Relaxed surfaces of GeCoNi6 (Fm-3m)

Miller indices refer to the conventional cell with roughly a = 7.0 Å. A slab's termination, or an adsorbate's site, needn't be the most stable one. Unless it was free, the lattice is the bulk crystal's, which may come from another functional.

A (111) slab (3 Co, 3 Ge and 18 Ni atoms, net moment 15.7 μB), relaxed in r2SCAN with the first 8 atoms held:
24
Lattice="4.9711 0 0 -2.4856 4.3051 0 0 0 24.1673" pbc="T T F"
Ni 1.243 0.718 11.069
Ni 3.728 0.718 11.069
Ge 0 2.87 11.069
Ni 2.486 2.87 11.069
Co 0 0 13.098
Ni 2.486 0 13.098
Ni -1.243 2.153 13.098
Ni 1.243 2.153 13.098
Ge 0 0 6.916
Ni 2.486 0.008 7.065
Ni 1.25 2.148 7.065
Ni 3.721 2.148 7.065
Ni 0 1.429 9.045
Co 2.486 1.435 9.027
Ni -1.248 3.59 9.045
Ni 1.248 3.59 9.045
Ni 0 1.433 15.123
Ge 2.486 1.435 15.116
Ni -1.245 3.589 15.123
Ni 1.245 3.589 15.123
Ni 1.241 0.717 17.11
Ni 3.73 0.717 17.11
Co 0 2.87 17.134
Ni 2.486 2.872 17.11

A (331) slab (7 Co, 7 Ge and 42 Ni atoms, net moment 37.4 μB), relaxed in r2SCAN with the first 20 atoms held:
56
Lattice="4.9711 0 0 2.4856 10.8343 0 0 0 25.3099" pbc="T T F"
Ni 2.486 1.14 11.042
Ge 4.971 1.14 11.042
Ni 3.728 6.558 11.042
Ni 6.214 6.558 11.042
Ni 1.243 3.136 11.849
Ni 3.728 3.136 11.849
Co 2.486 8.553 11.849
Ni 4.971 8.553 11.849
Ge 2.486 5.132 12.655
Ni 4.971 5.132 12.655
Ni 3.728 10.549 12.655
Ni 6.214 10.549 12.655
Co 2.486 1.711 13.461
Ni 4.971 1.711 13.461
Ni 3.728 7.128 13.461
Ni 6.214 7.128 13.461
Ni 1.243 3.706 14.268
Ni 3.728 3.706 14.268
Ni 2.486 9.124 14.268
Ge 4.971 9.124 14.268
Ni 1.251 2.03 7.176
Ni 3.72 2.03 7.176
Ge 2.485 4.066 7.71
Ni 4.971 3.989 7.884
Ni 3.722 9.497 7.938
Ni 6.221 9.497 7.938
Co 2.486 0.559 8.564
Ni 4.971 0.592 8.633
Ni 3.723 5.936 8.655
Ni 6.219 5.936 8.655
Ge 4.972 7.908 9.271
Ni 2.486 7.966 9.41
Ni 1.252 2.58 9.464
Ni 3.719 2.58 9.464
Co 4.971 4.581 10.242
Ni 2.485 4.559 10.25
Ni 3.733 9.967 10.253
Ni 6.209 9.967 10.252
Ni 1.241 0.268 15.083
Ni 3.729 0.269 15.082
Ni 2.486 5.703 15.056
Co 4.971 5.719 15.095
Ni 2.485 2.284 15.84
Ge 4.972 2.289 15.829
Ni 3.728 7.726 15.916
Ni 6.215 7.727 15.917
Ni 1.251 4.303 16.73
Ni 3.725 4.3 16.73
Co 2.485 9.695 16.697
Ni 4.97 9.702 16.708
Ge 2.487 6.283 17.428
Ni 4.972 6.282 17.429
Ni 1.243 0.839 17.452
Ni 3.73 0.84 17.454
Ni 4.977 2.794 18.141
Co 2.494 2.79 18.178

A (100) slab (3 Co, 3 Ge and 18 Ni atoms, net moment 15.3 μB), relaxed in r2SCAN with the first 8 atoms held:
24
Lattice="4.9711 0 0 0 4.9711 0 0 0 22.8078" pbc="T T F"
Ni 1.243 1.243 10.525
Ni 3.728 1.243 10.525
Ni 1.243 3.728 10.525
Ni 3.728 3.728 10.525
Co 0 0 12.283
Ni 2.486 0 12.283
Ni 0 2.486 12.283
Ge 2.486 2.486 12.283
Ni 1.244 1.244 7.092
Ni 3.727 1.244 7.092
Ni 1.244 3.727 7.092
Ni 3.727 3.727 7.092
Co 2.486 2.486 8.71
Ge 0 0 8.769
Ni 2.486 0 8.771
Ni 0 2.486 8.771
Ni 1.24 1.24 14.036
Ni 3.731 1.24 14.036
Ni 1.24 3.731 14.036
Ni 3.731 3.731 14.036
Ni 2.486 0 15.737
Ni 0 2.486 15.737
Ge 0 0 15.828
Co 2.486 2.486 15.772

A (211) slab (8 Co, 8 Ge and 48 Ni atoms, net moment 42.3 μB), relaxed in r2SCAN with the first 20 atoms held:
64
Lattice="4.9711 0 0 0 12.1767 0 0 0 25.5003" pbc="T T F"
Ni 0 0 11.315
Ge 2.486 0 11.315
Ni 0 6.088 11.315
Co 2.486 6.088 11.315
Ni 1.243 4.059 12.033
Ni 3.728 4.059 12.033
Ni 1.243 10.147 12.033
Ni 3.728 10.147 12.033
Co 0 2.029 12.75
Ni 2.486 2.029 12.75
Ge 0 8.118 12.75
Ni 2.486 8.118 12.75
Ni 1.243 0 13.468
Ni 3.728 0 13.468
Ni 1.243 6.088 13.468
Ni 3.728 6.088 13.468
Ni 0 4.059 14.185
Ge 2.486 4.059 14.185
Ni 0 10.147 14.185
Co 2.486 10.147 14.185
Ge 0 12.016 7.079
Ni 2.486 12.12 7.147
Ni 1.249 10.086 7.81
Ni 3.722 10.086 7.81
Ni 1.252 3.963 7.875
Ni 3.719 3.963 7.875
Ni 0 1.938 8.344
Ge 2.486 8.05 8.348
Co 2.486 1.997 8.409
Ni 0 8.113 8.492
Ni 1.259 6.099 9.142
Ni 3.713 6.099 9.142
Ni 1.243 12.157 9.2
Ni 3.728 12.157 9.2
Ge 0 4.085 9.897
Ni 2.486 4.069 9.903
Co 0 10.115 9.89
Ni 2.486 10.12 9.906
Ni 1.233 2.03 10.573
Ni 3.739 2.03 10.573
Ni 1.248 8.108 10.6
Ni 3.723 8.108 10.6
Ni 1.242 2.044 14.896
Ni 3.729 2.044 14.896
Ni 1.252 8.121 14.927
Ni 3.719 8.121 14.927
Ge 0 0.006 15.596
Ni 2.486 0.02 15.595
Co 0 6.075 15.627
Ni 2.486 6.085 15.589
Ni 1.251 10.144 16.308
Ni 3.72 10.144 16.308
Ni 1.242 4.063 16.361
Ni 3.73 4.063 16.361
Ni 0 2.075 17.01
Co 2.486 2.083 17.013
Ni 0 8.151 17.097
Ge 2.486 8.174 17.251
Ni 1.258 6.141 17.622
Ni 3.713 6.141 17.622
Ni 1.249 0.09 17.691
Ni 3.722 0.09 17.691
Co 0 10.277 18.354
Ni 2.486 10.311 18.368
